Relaxed surfaces of LaNb3O9 (Pmma)

Miller indices refer to the conventional cell with roughly a = 16.6 Å, b = 7.9 Å, c = 5.5 Å. A slab's termination, or an adsorbate's site, needn't be the most stable one. Unless it was free, the lattice is the bulk crystal's, which may come from another functional.

A (100) slab (4 La, 12 Nb and 36 O atoms), relaxed in PBEsol with the first 22 atoms held:
52
Lattice="5.5381 0 0 0 7.8692 0 0 0 32.2016" pbc="T T F"
O 2.712 1.703 13.416
O 0.038 1.98 13.387
O 0.038 5.889 13.387
O 2.712 6.166 13.416
La 1.342 0 14.719
Nb 4.161 2.054 14.668
Nb 4.161 5.815 14.668
O 3.909 3.935 14.766
O 4.432 0 14.861
O 2.769 1.595 16.101
O 0 1.987 16.101
O 0 5.882 16.101
O 2.769 6.274 16.101
O 1.106 0 17.34
O 1.63 3.935 17.436
La 4.196 0 17.483
Nb 1.377 2.054 17.534
Nb 1.377 5.815 17.534
O 2.826 1.703 18.786
O 5.501 1.98 18.815
O 5.501 5.889 18.815
O 2.826 6.166 18.786
O 0.071 6.067 7.982
O 2.987 6.55 7.978
O 4.783 0.863 8.647
O 3.937 3.798 8.583
Nb 4.181 5.652 8.993
La 1.351 7.52 9.164
Nb 4.104 2.223 9.577
O 2.39 1.754 10.206
O 2.792 6.095 10.55
O 0.043 5.945 10.56
O 5.31 2.475 10.903
O 1.24 0.075 11.869
Nb 1.446 5.728 11.893
Nb 1.38 1.94 12
O 1.764 3.9 11.952
O 3.775 3.969 20.25
Nb 4.158 5.929 20.202
Nb 4.093 2.142 20.308
O 4.298 7.794 20.333
O 0.228 5.394 21.298
O 5.495 1.924 21.642
O 2.746 1.774 21.652
O 3.148 6.115 21.996
Nb 1.434 5.646 22.624
La 4.187 0.349 23.037
Nb 1.358 2.217 23.209
O 1.601 4.072 23.618
O 0.756 7.007 23.554
O 2.551 1.319 24.223
O 5.467 1.802 24.22

A (100) slab (4 La, 12 Nb and 36 O atoms), relaxed in PBEsol with the first 17 atoms held:
52
Lattice="5.5381 0 0 0 7.8692 0 0 0 30.7754" pbc="T T F"
O 4.432 0 13.2
La 1.342 0 13.343
O 3.909 3.935 13.295
Nb 4.161 2.054 13.393
Nb 4.161 5.815 13.393
O 2.712 1.703 14.645
O 2.712 6.166 14.645
O 0.038 1.98 14.675
O 0.038 5.889 14.675
O 1.229 0 16.101
Nb 1.412 2.015 16.101
O 1.602 3.935 16.101
Nb 1.412 5.854 16.101
O 0.038 1.98 17.527
O 0.038 5.889 17.527
O 2.712 1.703 17.557
O 2.712 6.166 17.557
O 4.195 0 7.314
O 4.089 3.935 7.324
Nb 4.174 1.975 7.831
Nb 4.174 5.894 7.831
O 0.054 1.963 8.965
O 0.054 5.906 8.965
O 2.859 1.799 9.088
O 2.859 6.07 9.088
O 1.172 0 10.44
Nb 1.394 2.031 10.503
O 1.543 3.935 10.465
Nb 1.394 5.838 10.503
La 4.22 0 10.706
O 5.482 1.918 11.804
O 5.482 5.951 11.804
O 2.748 1.59 11.873
O 2.748 6.28 11.873
La 1.341 0 18.936
O 4.406 0 18.891
O 3.922 3.935 18.862
Nb 4.153 2.046 18.953
Nb 4.153 5.823 18.953
O 0.071 1.976 20.175
O 0.071 5.893 20.175
O 2.811 1.628 20.27
O 2.811 6.241 20.27
O 1.119 0 21.394
O 1.591 3.935 21.7
Nb 1.371 2.049 21.869
Nb 1.371 5.82 21.869
La 4.183 0 21.997
O 5.44 1.8 22.916
O 5.44 6.069 22.916
O 2.711 1.535 22.999
O 2.711 6.334 22.999

A (201) slab (12 La, 36 Nb and 108 O atoms), relaxed in PBEsol with the first 58 atoms held:
156
Lattice="7.8692 0 0 0 19.9241 0 0 0 29.4504" pbc="T T F"
O 0 16.43 12.293
O 1.98 4.648 12.361
O 5.889 4.648 12.361
O 1.98 14.568 12.423
O 5.889 14.568 12.423
O 0 12.721 12.621
Nb 2.015 12.619 12.773
Nb 5.854 12.619 12.773
O 3.935 12.513 12.931
O 1.703 10.686 13.045
O 6.166 10.686 13.045
O 1.703 0.661 13.139
O 6.166 0.661 13.139
O 3.935 8.899 13.289
Nb 2.054 8.84 13.553
Nb 5.815 8.84 13.553
La 0 18.74 13.554
O 0 8.529 13.671
O 1.987 6.883 13.901
O 5.882 6.883 13.901
O 1.987 16.845 13.901
O 5.882 16.845 13.901
O 0 5.238 14.132
Nb 2.054 4.927 14.25
Nb 5.815 4.927 14.25
La 0 14.95 14.248
O 3.935 4.868 14.514
O 1.703 13.106 14.663
O 6.166 13.106 14.663
O 1.703 3.081 14.757
O 6.166 3.081 14.757
O 3.935 1.253 14.871
Nb 2.015 1.148 15.029
Nb 5.854 1.148 15.029
O 0 1.046 15.181
O 1.98 9.119 15.441
O 5.889 9.119 15.441
O 1.98 19.122 15.379
O 5.889 19.122 15.379
O 0 17.261 15.51
La 0 7.286 15.785
Nb 2.054 17.271 15.843
Nb 5.815 17.271 15.843
O 3.935 17.049 15.998
O 1.595 5.344 16.203
O 6.274 5.344 16.203
O 1.595 15.306 16.203
O 6.274 15.306 16.203
O 3.935 13.563 16.408
La 0 3.402 16.621
Nb 2.054 13.341 16.563
Nb 5.815 13.341 16.563
O 0 13.351 16.896
O 1.98 1.569 16.965
O 5.889 1.569 16.965
O 1.98 11.49 17.027
O 5.889 11.49 17.027
O 0 9.642 17.224
O 6.408 16.28 7.137
O 1.13 16.698 7.62
O 1.589 13.539 8.085
O 6.121 13.457 8.109
O 3.832 15.599 8.191
Nb 5.702 15.318 8.368
Nb 1.984 15.399 8.434
O 1.634 3.621 8.587
O 6.236 3.625 8.594
O 3.854 11.998 8.686
O 2.023 9.927 8.84
O 5.758 9.915 8.795
Nb 1.881 11.831 8.981
Nb 5.704 11.787 8.995
La 0.001 1.947 9.12
O 7.828 11.59 9.146
O 1.545 0.036 9.36
O 6.367 0.003 9.361
O 3.928 8.018 9.496
O 7.836 8.344 9.467
La 0.055 18.195 9.631
Nb 2.054 8.109 9.718
Nb 5.926 8.09 9.715
O 1.76 6.281 9.908
O 6.069 6.263 9.934
O 6.301 16.085 9.98
O 1.586 15.933 10.142
Nb 2.032 4.223 10.233
Nb 5.824 4.194 10.249
O 3.93 4.419 10.167
O 7.867 4.329 10.578
O 1.899 2.317 10.816
O 5.984 2.299 10.81
O 1.99 12.083 10.805
O 5.8 12.052 10.82
O 3.942 0.211 11.208
Nb 5.847 0.445 11.216
Nb 2.036 0.475 11.219
O 0.015 0.303 11.297
La 7.859 10.421 11.274
O 1.73 8.565 11.482
O 6.129 8.573 11.489
O 1.703 18.291 11.53
O 6.182 18.318 11.557
O 3.968 16.507 11.671
La 0.006 6.174 12.035
Nb 2.126 16.484 12.04
Nb 5.874 16.481 12.004
Nb 1.924 9.443 17.425
Nb 5.771 9.436 17.415
O 3.91 9.462 17.621
O 1.676 7.634 17.697
O 6.186 7.651 17.681
O 1.79 17.415 17.715
O 6.084 17.419 17.718
O 3.936 6.024 18.107
La 0.005 15.922 18.127
O 0 5.316 18.212
Nb 2.073 5.673 18.321
Nb 5.802 5.686 18.318
O 2.127 3.758 18.468
O 5.739 3.766 18.471
O 2.153 13.724 18.546
O 5.716 13.718 18.539
O 7.867 2.25 18.632
La 7.844 11.832 18.708
Nb 2.055 1.832 18.907
Nb 5.804 1.843 18.903
O 3.931 1.626 19.168
O 6.22 10.039 19.302
O 1.612 10.075 19.345
O 1.57 19.869 19.268
O 6.293 19.874 19.26
O 0.002 17.661 19.683
O 3.927 18.041 19.747
Nb 1.992 18.082 19.893
Nb 5.853 18.089 19.87
O 7.857 14.147 20.031
O 1.748 5.866 20.073
O 6.124 5.88 20.07
O 5.847 15.976 20.224
La 7.867 4.156 20.302
Nb 2.114 14.153 20.324
Nb 5.85 14.161 20.308
O 2.01 15.967 20.265
O 1.459 2.227 20.718
O 6.4 2.229 20.717
O 3.954 13.94 20.828
O 6.298 12.304 21.047
La 7.857 0.402 21.125
Nb 5.738 10.491 21.117
O 1.577 12.371 21.112
Nb 2.098 10.542 21.158
O 3.918 10.302 21.533
O 6.169 18.606 21.55
O 1.693 18.617 21.567
O 6.577 9.604 22.302
O 1.268 9.678 22.366

A (010) slab (8 La, 24 Nb and 72 O atoms), relaxed in PBEsol with the first 42 atoms held:
104
Lattice="5.5381 0 0 0 16.5616 0 0 0 31.3784" pbc="T T F"
O 2.769 0 13.35
O 2.769 8.281 13.35
O 2.712 2.685 13.457
O 2.712 5.596 13.457
O 2.826 10.966 13.457
O 2.826 13.877 13.457
O 0 0 13.742
O 0.038 2.714 13.734
O 0.038 5.567 13.734
O 0 8.281 13.742
O 5.501 10.995 13.734
O 5.501 13.848 13.734
Nb 4.161 1.433 13.808
Nb 1.412 4.14 13.77
Nb 4.161 6.848 13.808
Nb 1.377 9.714 13.808
Nb 4.126 12.421 13.77
Nb 1.377 15.129 13.808
O 3.909 1.335 15.689
O 1.602 4.14 15.689
O 3.909 6.946 15.689
O 1.63 9.616 15.689
O 3.936 12.421 15.689
O 1.63 15.227 15.689
O 0 0 17.637
Nb 4.161 1.433 17.57
O 0.038 2.714 17.644
Nb 1.412 4.14 17.609
O 0.038 5.567 17.644
Nb 4.161 6.848 17.57
O 0 8.281 17.637
Nb 1.377 9.714 17.57
O 5.501 10.995 17.644
Nb 4.126 12.421 17.609
O 5.501 13.848 17.644
Nb 1.377 15.129 17.57
O 2.712 2.685 17.921
O 2.712 5.596 17.921
O 2.826 10.966 17.921
O 2.826 13.877 17.921
O 2.769 0 18.029
O 2.769 8.281 18.029
O 3.918 12.42 7.614
O 3.908 6.947 7.728
O 1.589 15.243 7.7
O 5.415 2.828 9.342
Nb 4.098 12.445 9.303
Nb 4.105 6.865 9.421
Nb 1.41 15.098 9.387
O 0.05 11.028 9.547
O 0.054 8.289 9.643
O 0.033 0.124 9.692
O 2.571 2.593 9.73
O 0.053 5.552 9.674
O 5.43 13.891 9.677
Nb 4.201 1.442 9.844
Nb 1.33 9.744 9.833
O 2.905 10.834 9.814
Nb 1.316 4.121 9.876
O 2.674 5.474 9.876
O 2.785 13.792 9.92
O 2.741 8.226 10.102
O 2.844 16.531 10.052
La 4.222 14.861 11.6
La 1.408 1.164 11.748
O 4.411 1.494 11.678
O 1.153 4.03 11.694
La 1.29 6.912 11.671
O 1.117 9.61 11.697
La 4.121 9.711 11.729
O 4.492 7.095 11.788
O 4.299 12.375 11.827
O 1.082 15.375 11.782
O 4.456 1.186 19.596
O 1.239 4.186 19.552
La 1.417 6.85 19.649
O 1.046 9.466 19.591
La 4.131 15.398 19.631
O 4.421 6.951 19.681
La 4.248 9.65 19.707
O 4.385 12.531 19.684
O 1.127 15.067 19.701
La 1.316 1.701 19.778
O 2.694 0.031 21.326
O 2.798 8.336 21.276
O 2.753 2.769 21.458
Nb 4.208 6.818 21.545
O 2.864 11.088 21.502
Nb 4.222 12.441 21.502
Nb 1.337 15.119 21.534
O 2.633 5.728 21.565
O 2.967 13.969 21.648
O 0.108 2.671 21.702
O 5.484 8.272 21.735
O 5.485 11.009 21.704
O 5.505 16.438 21.686
O 5.488 5.533 21.831
Nb 4.129 1.463 21.991
Nb 1.434 9.696 21.957
O 0.123 13.734 22.036
Nb 1.44 4.117 22.075
O 1.63 9.615 23.65
O 3.949 1.319 23.679
O 1.62 4.141 23.765

A (101) slab (8 La, 24 Nb and 72 O atoms), relaxed in PBEsol with the first 40 atoms held:
104
Lattice="7.8692 0 0 0 17.4631 0 0 0 26.1444" pbc="T T F"
O 1.703 11.296 11.244
O 6.166 11.296 11.244
O 1.98 2.586 11.271
O 5.889 2.586 11.271
La 0 15.727 11.28
La 0 6.968 11.361
O 0 0.825 11.888
O 3.935 9.636 11.95
Nb 2.054 0.922 12.207
Nb 5.815 0.922 12.207
O 1.98 5.291 12.176
O 5.889 5.291 12.176
Nb 2.054 9.649 12.22
Nb 5.815 9.649 12.22
O 1.703 14.057 12.167
O 6.166 14.057 12.167
O 3.935 0.749 12.415
O 0 9.38 12.416
O 1.987 7.853 13.072
O 5.882 7.853 13.072
O 1.595 16.585 13.072
O 6.274 16.585 13.072
O 0 6.327 13.728
O 3.935 14.958 13.73
Nb 2.054 6.058 13.924
Nb 5.815 6.058 13.924
Nb 2.054 14.785 13.938
Nb 5.815 14.785 13.938
O 1.703 1.65 13.977
O 6.166 1.65 13.977
O 1.98 10.416 13.969
O 5.889 10.416 13.969
O 3.935 6.071 14.194
O 0 14.882 14.256
La 0 8.739 14.783
O 1.703 4.411 14.901
O 6.166 4.411 14.901
O 1.98 13.121 14.873
O 5.889 13.121 14.873
La 0 17.443 14.864
O 1.303 8.099 7.389
O 1.329 0.16 7.782
O 6.799 9.008 7.816
O 6.75 0.078 7.911
O 3.972 16.378 7.946
O 4.024 8.002 8.317
O 6.311 3.272 8.769
O 1.713 3.384 8.798
Nb 2.202 7.761 8.808
Nb 5.823 7.886 8.786
O 1.785 12.021 8.753
O 5.994 12.119 8.773
Nb 2.272 16.509 8.761
Nb 5.652 16.494 8.799
La 0.146 1.821 9.272
O 6.413 6.203 9.327
La 7.785 10.733 9.282
O 1.523 14.906 9.324
O 6.317 14.87 9.403
O 1.681 6.138 9.553
O 4.013 4.559 10.146
O 1.479 8.804 10.24
Nb 2.16 4.299 10.318
Nb 6.017 4.259 10.268
Nb 1.927 12.988 10.288
Nb 5.799 13.02 10.332
O 6.229 8.697 10.412
O 7.864 13.095 10.391
O 3.903 13.31 10.373
O 5.759 17.328 10.443
O 2.035 17.378 10.392
O 0.01 4.436 10.637
O 7.859 11.27 15.507
O 1.64 7.01 15.732
O 2.111 15.842 15.701
O 3.967 2.397 15.771
O 0.006 2.611 15.753
Nb 2.07 2.687 15.813
Nb 5.709 11.408 15.826
O 5.834 15.792 15.752
Nb 5.942 2.719 15.856
O 6.39 6.903 15.905
Nb 1.852 11.447 15.877
O 3.857 11.148 15.998
O 6.188 9.569 16.591
O 1.553 0.837 16.741
O 6.346 0.801 16.82
O 1.456 9.504 16.817
La 0.084 4.974 16.862
La 7.723 13.886 16.873
Nb 5.667 7.945 17.337
O 6.156 12.323 17.347
Nb 2.217 16.676 17.346
O 1.875 3.588 17.371
O 6.084 3.686 17.391
Nb 2.047 7.821 17.359
O 1.558 12.435 17.375
Nb 5.597 16.661 17.383
O 3.845 7.705 17.827
O 1.119 15.629 18.234
O 3.897 16.791 18.199
O 1.07 6.699 18.328
O 6.54 15.547 18.362
O 6.567 7.608 18.755
